Relaxed crystal structures

IrO3(NO2)2 (P42/mnm), relaxed in r2SCAN+rVV10:
{"group": "P4_2/mnm", "cell": {"a": 8.625, "c": 3.826}, "sites": [["Ir", "2a", 0, 0, 0], ["N", "4f", 0.1863, 0.1863, 0], ["O", "2b", 0, 0, 0.5], ["O", "4g", 0.1414, 0.8586, 0], ["O", "8i", 0.1372, 0.316, 0]]}

IrO3(NO2)2 (Cmcm), relaxed in r2SCAN+rVV10:
{"group": "Cmcm", "cell": {"a": 13.107, "b": 5.45, "c": 6.555}, "sites": [["Ir", "4a", 0, 0, 0], ["O", "4c", 0, 0.176, 0.25], ["O", "16h", 0.1106, 0.7583, 0.0766], ["N", "8g", 0.1471, 0.6894, 0.25], ["O", "8g", 0.2183, 0.5528, 0.25]]}

IrO3(NO2)2 (P312), relaxed in r2SCAN+rVV10:
{"group": "P312", "cell": {"a": 5.375, "c": 14.835}, "sites": [["Ir", "1a", 0, 0, 0], ["Ir", "1c", "1/3", "2/3", 0], ["Ir", "1e", "2/3", "1/3", 0], ["N", "1b", 0, 0, 0.5], ["N", "1d", "1/3", "2/3", 0.5], ["N", "2g", 0, 0, 0.2858], ["N", "2i", "2/3", "1/3", 0.2888], ["O", "2h", "1/3", "2/3", 0.4247], ["O", "2i", "2/3", "1/3", 0.2136], ["O", "2i", "2/3", "1/3", 0.364], ["O", "3k", 0.8653, 0.1347, 0.5], ["O", "6l", 0.0003, 0.3333, 0.061], ["O", "6l", 0.1334, 0.2694, 0.7142]]}

N2O5 (P63/mmc), no spin, relaxed in r2SCAN+rVV10:
{"group": "P6_3/mmc", "cell": {"a": 5.362, "c": 6.357}, "sites": [["N", "2b", 0, 0, 0.25], ["N", "2d", "1/3", "2/3", 0.75], ["O", "6h", 0.1351, 0.2702, 0.25], ["O", "4f", "1/3", "2/3", 0.5743]]}

IrO3(NO2)2 (P1), relaxed in r2SCAN+rVV10:
{"group": "P1", "cell": {"a": 4.502, "b": 3.163, "c": 67.425, "alpha": 90.12, "beta": 89.56, "gamma": 90.04}, "sites": [["Ir", "1a", 0, 0, 0.1144], ["Ir", "1a", 0.0058, -0.0022, 0.048], ["Ir", "1a", 0.0128, -0.0052, 0.9821], ["Ir", "1a", 0.0188, -0.0087, 0.9162], ["Ir", "1a", 0.5, 0.4998, 0.081], ["Ir", "1a", 0.5091, 0.4963, 0.0151], ["Ir", "1a", 0.5171, 0.4932, 0.9492], ["Ir", "1a", 0.5262, 0.4912, 0.8828], ["O", "1a", 0.8169, 0.4928, 0.1259], ["O", "1a", 0.1853, 0.5048, 0.1009], ["O", "1a", 0.8142, 0.4983, 0.0606], ["O", "1a", 0.1967, 0.4974, 0.0353], ["O", "1a", 0.8213, 0.4953, 0.9948], ["O", "1a", 0.2047, 0.4942, 0.9694], ["O", "1a", 0.8296, 0.4913, 0.929], ["O", "1a", 0.212, 0.4918, 0.9038], ["O", "1a", 0.6901, -0.0005, 0.0934], ["O", "1a", 0.314, -0.0005, 0.0682], ["O", "1a", 0.698, -0.003, 0.0278], ["O", "1a", 0.3205, -0.0044, 0.0024], ["O", "1a", 0.7052, -0.0061, 0.9619], ["O", "1a", 0.3282, -0.0075, 0.9366], ["O", "1a", 0.7091, -0.0135, 0.8963], ["O", "1a", 0.3448, -0.0016, 0.8713], ["O", "1a", 0.3256, 0.0206, 0.1325], ["N", "1a", 0.314, -0.1333, 0.1526], ["O", "1a", 0.5248, -0.0211, 0.1618], ["O", "1a", 0.1036, 0.6566, 0.1574], ["O", "1a", 0.8546, 0.4707, 0.8645], ["N", "1a", 0.8446, 0.6248, 0.8445], ["O", "1a", 1.0559, 0.5131, 0.8351], ["O", "1a", 0.6347, 0.835, 0.8399], ["N", "1a", 0.7771, 0.2351, 0.2037], ["N", "1a", 0.7965, 0.0671, 0.2292], ["O", "1a", 0.9793, 0.1133, 0.1939], ["O", "1a", 0.5626, 0.4434, 0.2007], ["O", "1a", 0.5936, 0.1891, 0.2389], ["O", "1a", 0.0112, 0.8598, 0.2325], ["N", "1a", 0.1681, -0.4229, 0.28], ["N", "1a", 0.0832, -0.2587, 0.305], ["O", "1a", 0.3994, -0.2925, 0.2742], ["O", "1a", -0.0226, 0.3639, 0.273], ["O", "1a", 0.2747, -0.0444, 0.3118], ["O", "1a", -0.1472, 0.6114, 0.311], ["N", "1a", 0.4724, 0.3692, 0.3555], ["N", "1a", 0.5425, 0.5351, 0.3806], ["O", "1a", 0.6669, 0.1564, 0.3489], ["O", "1a", 0.2437, 0.4981, 0.3494], ["O", "1a", 0.7697, 0.4068, 0.387], ["O", "1a", 0.347, 0.7489, 0.3871], ["N", "1a", 0.2058, 0.0379, 0.4314], ["N", "1a", 0.2947, -0.1167, 0.4564], ["O", "1a", 0.3963, 0.2506, 0.4242], ["O", "1a", -0.0249, 0.9049, 0.4258], ["O", "1a", 0.528, 0.0145, 0.4616], ["O", "1a", 0.1056, 0.6742, 0.4639], ["O", "1a", 0.5414, 0.4837, 0.4993], ["O", "1a", 0.7881, 0.4634, 0.506], ["O", "1a", 0.2635, 0.0893, 0.5314], ["O", "1a", 0.496, 0.0662, 0.5401], ["O", "1a", 0.7578, 0.5934, 0.5745], ["O", "1a", 0.9888, 0.5618, 0.5655], ["N", "1a", 0.4333, 0.0042, 0.6148], ["N", "1a", 0.3381, -0.1664, 0.6397], ["O", "1a", 0.2612, -0.1085, 0.6027], ["O", "1a", 0.6562, 1.2061, 0.6145], ["O", "1a", 0.5119, -0.0506, 0.6516], ["O", "1a", 1.1162, 0.6301, 0.6402], ["N", "1a", 0.8307, 0.2142, 0.6913], ["N", "1a", 0.9077, 0.0447, 0.7163], ["O", "1a", 1.0111, 0.0975, 0.6796], ["O", "1a", 0.6098, 0.4189, 0.6903], ["O", "1a", 0.7266, 0.1618, 0.7279], ["O", "1a", 0.1286, 0.8404, 0.7172], ["N", "1a", 0.4025, 0.4206, 0.7678], ["N", "1a", 0.3318, 0.251, 0.7929], ["O", "1a", 0.2202, 0.3027, 0.7564], ["O", "1a", 0.6228, 0.6266, 0.7664], ["O", "1a", 0.5163, 0.3686, 0.8041], ["O", "1a", 1.1109, 1.0469, 0.7944]]}

IrO3(NO2)2 (C2/c), relaxed in r2SCAN+rVV10:
{"group": "C2/c", "cell": {"a": 13.63, "b": 5.177, "c": 6.467, "beta": 86.74}, "sites": [["Ir", "4a", 0, 0, 0], ["O", "4e", 0, 0.1957, 0.25], ["O", "8f", 0.1273, 0.8359, 0.0724], ["O", "8f", 0.9227, 0.6891, 0.1101], ["N", "8f", 0.136, 0.6774, 0.2256], ["O", "8f", 0.1992, 0.518, 0.2153]]}

IrO3(NO2)2 (P41), relaxed in r2SCAN+rVV10:
{"group": "P4_1", "cell": {"a": 6.973, "c": 10.928}, "sites": [["Ir", "4a", 0.1337, 0.0991, 0.125], ["O", "4a", 0.9748, 0.0084, -0.0013], ["O", "4a", 0.3065, 0.2409, 0], ["O", "4a", 0.3584, 0.9978, 0.8705], ["N", "4a", 0.4178, 0.1514, 0.9257], ["O", "4a", 0.5766, 0.2078, 0.9052], ["O", "4a", 0.1934, 0.6705, 1.0043], ["O", "4a", 0.3283, 0.8831, 0.1303], ["N", "4a", 0.2946, 0.7056, 0.0989], ["O", "4a", 0.3641, 0.5792, 0.1578]]}

IrO3(NO2)2 (C2/c), relaxed in r2SCAN+rVV10:
{"group": "C2/c", "cell": {"a": 15.616, "b": 4.958, "c": 6.925, "beta": 80.7}, "sites": [["Ir", "4a", 0, 0, 0], ["O", "4e", 0, 0.1609, 0.25], ["O", "8f", 0.0674, 0.3262, 0.8777], ["O", "8f", 0.1319, 0.9779, 0.9647], ["N", "8f", 0.1428, 0.2198, 0.8882], ["O", "8f", 0.2104, 0.3251, 0.8357]]}

IrO3(NO2)2 (P1), relaxed in r2SCAN+rVV10:
{"group": "P1", "cell": {"a": 7.451, "b": 7.517, "c": 10.636, "alpha": 81.68, "beta": 83.74, "gamma": 75.25}, "sites": [["Ir", "1a", 0, 0, 0], ["Ir", "1a", 0.0818, 0.0445, 0.6845], ["Ir", "1a", 0.2058, 0.7158, 0.224], ["Ir", "1a", 0.361, 0.8247, 0.4745], ["N", "1a", 0.1898, 0.31, 0.7435], ["N", "1a", 0.4583, 0.0658, 0.3126], ["N", "1a", 0.4595, 0.5209, 0.0929], ["N", "1a", 0.5605, 0.5625, 0.6078], ["N", "1a", 0.7248, 0.9061, 0.9383], ["N", "1a", 0.8288, 0.0874, 0.5376], ["N", "1a", 0.9542, 0.2697, 0.1229], ["N", "1a", 0.9537, 0.5933, 0.3558], ["O", "1a", 0.0168, 0.3023, 0.7544], ["O", "1a", 0.0573, 0.2472, 0.0163], ["O", "1a", 0.1285, 0.5075, 0.3583], ["O", "1a", 0.1358, 0.9162, 0.8485], ["O", "1a", 0.1682, 0.8477, 0.3638], ["O", "1a", 0.1881, 0.8144, 0.6186], ["O", "1a", 0.2243, 0.8915, 0.0853], ["O", "1a", 0.2464, 0.4295, 0.7743], ["O", "1a", 0.2832, 0.5212, 0.0965], ["O", "1a", 0.2959, 0.1645, 0.6939], ["O", "1a", 0.3408, 0.0991, 0.4114], ["O", "1a", 0.4418, 0.5467, 0.5307], ["O", "1a", 0.4867, 0.6254, 0.173], ["O", "1a", 0.4924, 0.1826, 0.2326], ["O", "1a", 0.5308, 0.8899, 0.3126], ["O", "1a", 0.5675, 0.7341, 0.6036], ["O", "1a", 0.5779, 0.4368, 0.0257], ["O", "1a", 0.596, 0.859, 0.9104], ["O", "1a", 0.6508, 0.4354, 0.6712], ["O", "1a", 0.7084, 0.1029, 0.4694], ["O", "1a", 0.7495, 0.0733, 0.914], ["O", "1a", 0.8312, 0.545, 0.4208], ["O", "1a", 0.8337, 0.9953, 0.6516], ["O", "1a", 0.8632, 0.7956, 0.9989], ["O", "1a", 0.8805, 0.1308, 0.1601], ["O", "1a", 0.9282, 0.7399, 0.2718], ["O", "1a", 0.9305, 0.4021, 0.1769], ["O", "1a", 0.9709, 0.1583, 0.5095]]}

IrO3(NO2)2 (P21/m), relaxed in r2SCAN+rVV10:
{"group": "P2_1/m", "cell": {"a": 5.484, "b": 6.044, "c": 7.833, "beta": 96.82}, "sites": [["Ir", "2a", 0, 0, 0], ["O", "2e", 0.2135, 0.25, -0.0121], ["O", "2e", 0.7613, 0.25, -0.0628], ["O", "4f", -0.056, 0.0621, 0.2461], ["N", "2e", -0.0803, 0.25, 0.3208], ["O", "2e", -0.1232, 0.25, 0.467], ["N", "2e", 0.5957, 0.25, 0.7633], ["O", "4f", 0.5439, 0.0694, 0.7136]]}

IrO3(NO2)2 (P1), relaxed in r2SCAN+rVV10:
{"group": "P1", "cell": {"a": 4.465, "b": 4.463, "c": 52.002, "alpha": 91.08, "beta": 87.02, "gamma": 90.08}, "sites": [["Ir", "1a", 0, 0, 0.1053], ["Ir", "1a", 0.0365, -0.0133, 0.0451], ["Ir", "1a", 0.0732, -0.0266, 0.9845], ["Ir", "1a", 0.1105, -0.04, 0.9227], ["Ir", "1a", 0.517, 0.4938, 0.0774], ["Ir", "1a", 0.5543, 0.4803, 0.0156], ["Ir", "1a", 0.5911, 0.4669, 0.9549], ["Ir", "1a", 0.6276, 0.4538, 0.8948], ["O", "1a", 0.298, 0.298, 0.1055], ["O", "1a", 0.7019, 0.702, 0.1055], ["O", "1a", 0.3448, 0.2958, 0.0461], ["O", "1a", 0.7271, 0.6781, 0.0461], ["O", "1a", 0.3816, 0.2822, 0.985], ["O", "1a", 0.7642, 0.6649, 0.985], ["O", "1a", 0.4192, 0.2693, 0.9246], ["O", "1a", 0.8004, 0.6506, 0.9246], ["O", "1a", 0.8275, 0.1841, 0.0755], ["O", "1a", 0.2087, 0.8027, 0.0755], ["O", "1a", 0.8633, 0.1715, 0.0151], ["O", "1a", 0.246, 0.7888, 0.0151], ["O", "1a", 0.9004, 0.158, 0.954], ["O", "1a", 0.2828, 0.7756, 0.954], ["O", "1a", 0.9255, 0.156, 0.8946], ["O", "1a", 0.3296, 0.7517, 0.8947], ["O", "1a", 0.8091, 0.1774, 0.1388], ["O", "1a", 0.149, 0.8377, 0.1389], ["N", "1a", -0.0303, 0.0105, 0.1533], ["O", "1a", -0.0453, 0.0153, 0.176], ["O", "1a", 0.4738, 0.2807, 0.8612], ["O", "1a", 0.8139, 0.6208, 0.8613], ["N", "1a", 0.6452, 0.4551, 0.8468], ["O", "1a", 0.6471, 0.4624, 0.8242], ["O", "1a", 0.4375, 0.5041, 0.1863], ["O", "1a", 0.4366, 0.3507, 0.2051], ["O", "1a", 0.0712, 1.0355, 0.8245], ["O", "1a", 1.2398, -0.1166, 0.811], ["O", "1a", -0.0417, 0.7356, 0.2261], ["O", "1a", 0.7665, -0.0842, 0.2325], ["N", "1a", 0.6533, 0.2996, 0.2906], ["N", "1a", 0.3655, 0.0175, 0.2901], ["O", "1a", 0.7953, 0.2911, 0.3092], ["O", "1a", 0.3609, -0.1373, 0.3084], ["O", "1a", 0.6594, 0.4522, 0.2721], ["O", "1a", 0.2235, 0.0287, 0.2715], ["N", "1a", 0.8185, 0.6456, 0.3678], ["N", "1a", 0.1044, 0.3611, 0.3678], ["O", "1a", 0.6516, 0.6374, 0.3863], ["O", "1a", 0.0856, 0.2099, 0.3863], ["O", "1a", 0.2703, 0.366, 0.3492], ["O", "1a", 0.8405, -0.202, 0.3494], ["N", "1a", 1.1028, 0.8777, 0.4453], ["N", "1a", 0.3886, 0.163, 0.4452], ["O", "1a", 0.9369, 0.8901, 0.4639], ["O", "1a", 0.366, 0.3237, 0.4637], ["O", "1a", 1.1219, 0.7186, 0.4267], ["O", "1a", 0.5561, 0.147, 0.4268], ["N", "1a", -0.1584, 0.5644, 0.5227], ["N", "1a", 0.5564, -0.1505, 0.5227], ["O", "1a", -0.0133, 0.5803, 0.5411], ["O", "1a", 0.5532, 0.0084, 0.5413], ["O", "1a", 0.4129, 0.8372, 0.5041], ["O", "1a", 0.8411, 0.404, 0.5043], ["N", "1a", 0.4643, 0.3664, 0.6001], ["N", "1a", 0.1787, 0.081, 0.6001], ["O", "1a", 0.6079, 0.3623, 0.6187], ["O", "1a", 0.1792, -0.0716, 0.6185], ["O", "1a", 0.4676, 0.5173, 0.5815], ["O", "1a", 0.0334, 0.0887, 0.5817], ["N", "1a", -0.0833, 0.4284, 0.6776], ["N", "1a", 0.632, 0.7139, 0.6775], ["O", "1a", 0.4645, 0.7067, 0.696], ["O", "1a", 0.8969, 0.2776, 0.6961], ["O", "1a", 0.0831, 0.4324, 0.659], ["O", "1a", 0.6551, 0.866, 0.6591], ["N", "1a", 0.9144, 0.9429, 0.7548], ["N", "1a", 0.1977, 0.2308, 0.7551], ["O", "1a", 0.747, 0.9524, 0.7732], ["O", "1a", 0.1728, 0.3886, 0.7738], ["O", "1a", 0.9376, 0.7854, 0.7361], ["O", "1a", 0.3666, 0.2192, 0.7368]]}

IrO3(NO2)2 (Cm), relaxed in r2SCAN+rVV10:
{"group": "Cm", "cell": {"a": 6.226, "b": 6.213, "c": 14.944, "beta": 97.51}, "sites": [["Ir", "2a", 0, 0, 0], ["Ir", "2a", 0.472, 0, 0.9107], ["N", "2a", 0.0529, 0, 0.1697], ["N", "2a", 0.4175, 0, 0.7409], ["N", "4b", 0.0389, 0.3552, 0.4591], ["O", "2a", 0.0776, 0, 0.2494], ["O", "2a", 0.1696, 0, 0.9016], ["O", "2a", 0.2105, 0, 0.12], ["O", "2a", 0.3908, 0, 0.6612], ["O", "2a", 0.7686, 0, 0.9015], ["O", "2a", 0.8643, 0, 0.1198], ["O", "4b", 0.003, 0.3002, 0.0094], ["O", "4b", 0.1393, 0.281, 0.5248], ["O", "4b", 0.4339, 0.1734, 0.7906], ["O", "4b", 0.4381, 0.2183, 0.3932]]}

IrO3(NO2)2 (P1), relaxed in r2SCAN+rVV10:
{"group": "P1", "cell": {"a": 5.445, "b": 4.473, "c": 40.167, "alpha": 93.09, "beta": 92.79, "gamma": 88.93}, "sites": [["Ir", "1a", 0.5025, 0, 0.0948], ["Ir", "1a", -0.0067, 0.4721, 0.0947], ["Ir", "1a", 0.7994, -0.0386, 0.0299], ["Ir", "1a", 0.3006, 0.4656, 0.0302], ["Ir", "1a", 0.1085, -0.0589, 0.9655], ["Ir", "1a", 0.6074, 0.4368, 0.9652], ["Ir", "1a", 0.4051, -0.0976, 0.9006], ["Ir", "1a", 0.9146, 0.4305, 0.9007], ["O", "1a", 0.7242, 0.2858, 0.113], ["O", "1a", 0.2227, 0.2042, 0.1136], ["O", "1a", 0.2759, 0.6787, 0.0752], ["O", "1a", 0.7756, 0.7756, 0.0736], ["O", "1a", 0.0193, 0.2717, 0.0502], ["O", "1a", 0.511, 0.1648, 0.0501], ["O", "1a", 0.5835, 0.6505, 0.0099], ["O", "1a", 0.0852, 0.7606, 0.0097], ["O", "1a", 0.1832, 0.617, 0.8824], ["O", "1a", 0.6844, 0.6977, 0.8818], ["O", "1a", 0.632, 0.2236, 0.9203], ["O", "1a", 0.1322, 0.1268, 0.9218], ["O", "1a", 0.8886, 0.631, 0.9453], ["O", "1a", 0.3968, 0.7376, 0.9453], ["O", "1a", 0.3245, 0.252, 0.9855], ["O", "1a", 0.8227, 0.142, 0.9858], ["O", "1a", 0.9509, 0.7406, 0.138], ["O", "1a", 0.5365, 0.8086, 0.1399], ["N", "1a", 0.7476, 0.7336, 0.154], ["O", "1a", 0.7542, 0.6725, 0.1825], ["O", "1a", -0.0461, 0.1641, 0.8572], ["O", "1a", 0.3688, 0.0934, 0.8555], ["N", "1a", 0.1565, 0.1587, 0.8411], ["O", "1a", 0.1478, 0.2013, 0.812], ["O", "1a", 0.2393, 0.0378, 0.1992], ["O", "1a", 0.2324, 0.2723, 0.1857], ["O", "1a", 0.6732, 0.9082, 0.7933], ["O", "1a", 0.7097, 0.6905, 0.8093], ["O", "1a", 0.6163, 0.3726, 0.2416], ["O", "1a", 0.7905, 0.2143, 0.2348], ["N", "1a", 0.2841, 0.0689, 0.2931], ["N", "1a", -0.0278, 0.9638, 0.2989], ["O", "1a", 0.3385, 0.2985, 0.3077], ["O", "1a", 0.8637, 0.1461, 0.3152], ["O", "1a", -0.0765, 0.7289, 0.2854], ["O", "1a", 0.3904, 0.8942, 0.2756], ["N", "1a", 0.5985, 0.4998, 0.3709], ["N", "1a", 0.276, 0.5792, 0.3703], ["O", "1a", 0.7064, 0.6698, 0.3556], ["O", "1a", 0.2209, 0.7997, 0.3563], ["O", "1a", 0.1646, 0.4003, 0.3839], ["O", "1a", 0.6533, 0.2886, 0.3865], ["N", "1a", 0.2943, 0.1114, 0.4433], ["N", "1a", -0.0271, 1.0378, 0.4432], ["O", "1a", 0.3473, 0.3435, 0.4573], ["O", "1a", 0.8627, 0.2247, 0.4586], ["O", "1a", -0.0784, 0.8116, 0.4279], ["O", "1a", 0.4078, 0.9172, 0.4295], ["N", "1a", 0.5813, 0.5733, 0.5169], ["N", "1a", 0.2581, 0.6483, 0.5171], ["O", "1a", 0.6857, 0.7447, 0.5014], ["O", "1a", 0.1983, 0.8679, 0.5033], ["O", "1a", 0.1504, 0.467, 0.5309], ["O", "1a", 0.6394, 0.3618, 0.5323], ["N", "1a", 0.2827, 0.1845, 0.5899], ["N", "1a", -0.0388, 1.1116, 0.5891], ["O", "1a", 0.334, 0.4168, 0.604], ["O", "1a", 0.8499, 0.2993, 0.6042], ["O", "1a", -0.0892, 0.8861, 0.5736], ["O", "1a", 0.3975, 0.9905, 0.5763], ["N", "1a", 0.5783, 0.6494, 0.6612], ["N", "1a", 0.2586, 0.7351, 0.6647], ["O", "1a", 0.6782, 0.8203, 0.6451], ["O", "1a", 0.1943, 0.9552, 0.6513], ["O", "1a", 0.1565, 0.5575, 0.6798], ["O", "1a", 0.6385, 0.4317, 0.6752], ["N", "1a", 0.2755, 0.2737, 0.7408], ["N", "1a", -0.0479, 1.2319, 0.7318], ["O", "1a", 0.3222, 0.4951, 0.7573], ["O", "1a", 0.8341, 0.4307, 0.7439], ["O", "1a", -0.0936, 1.012, 0.715], ["O", "1a", 0.394, 1.0729, 0.7289]]}

IrO3(NO2)2 (P21), relaxed in r2SCAN+rVV10:
{"group": "P2_1", "cell": {"a": 5.405, "b": 4.604, "c": 17.926, "beta": 93.78}, "sites": [["Ir", "2a", 0.1058, 0, 0.0729], ["Ir", "2a", 0.394, 0.0306, 0.9277], ["N", "2a", 0.1137, 0.055, 0.2374], ["N", "2a", 0.2127, 0.1206, 0.5786], ["N", "2a", 0.3855, 0.9762, 0.7645], ["N", "2a", 0.4539, 0.5205, 0.4174], ["O", "2a", 0.0351, 0.8113, 0.2348], ["O", "2a", 0.0885, 0.9388, 0.5482], ["O", "2a", 0.0948, 0.8402, 0.9676], ["O", "2a", 0.1588, 0.1958, 0.169], ["O", "2a", 0.1803, 0.3475, 0.6067], ["O", "2a", 0.1675, 0.2063, 0.2903], ["O", "2a", 0.1901, 0.3354, 0.8958], ["O", "2a", 0.3097, 0.6947, 0.1038], ["O", "2a", 0.331, 0.8279, 0.7105], ["O", "2a", 0.3263, 0.701, 0.3882], ["O", "2a", 0.3418, 0.8342, 0.8311], ["O", "2a", 0.4049, 0.1901, 0.0325], ["O", "2a", 0.4217, 0.2925, 0.4459], ["O", "2a", 0.4645, 0.2201, 0.767]]}
